Relaxed crystal structures

Hf3GeO8 (I-42m), relaxed in HSE06:
{"group": "I-42m", "cell": {"a": 4.984, "c": 10.426}, "sites": [["Hf", "2a", 0, 0, 0], ["Hf", "4d", 0, 0.5, 0.25], ["Ge", "2b", 0, 0, 0.5], ["O", "8i", 0.1967, 0.1967, 0.1596], ["O", "8i", 0.2143, 0.2143, 0.4111]]}
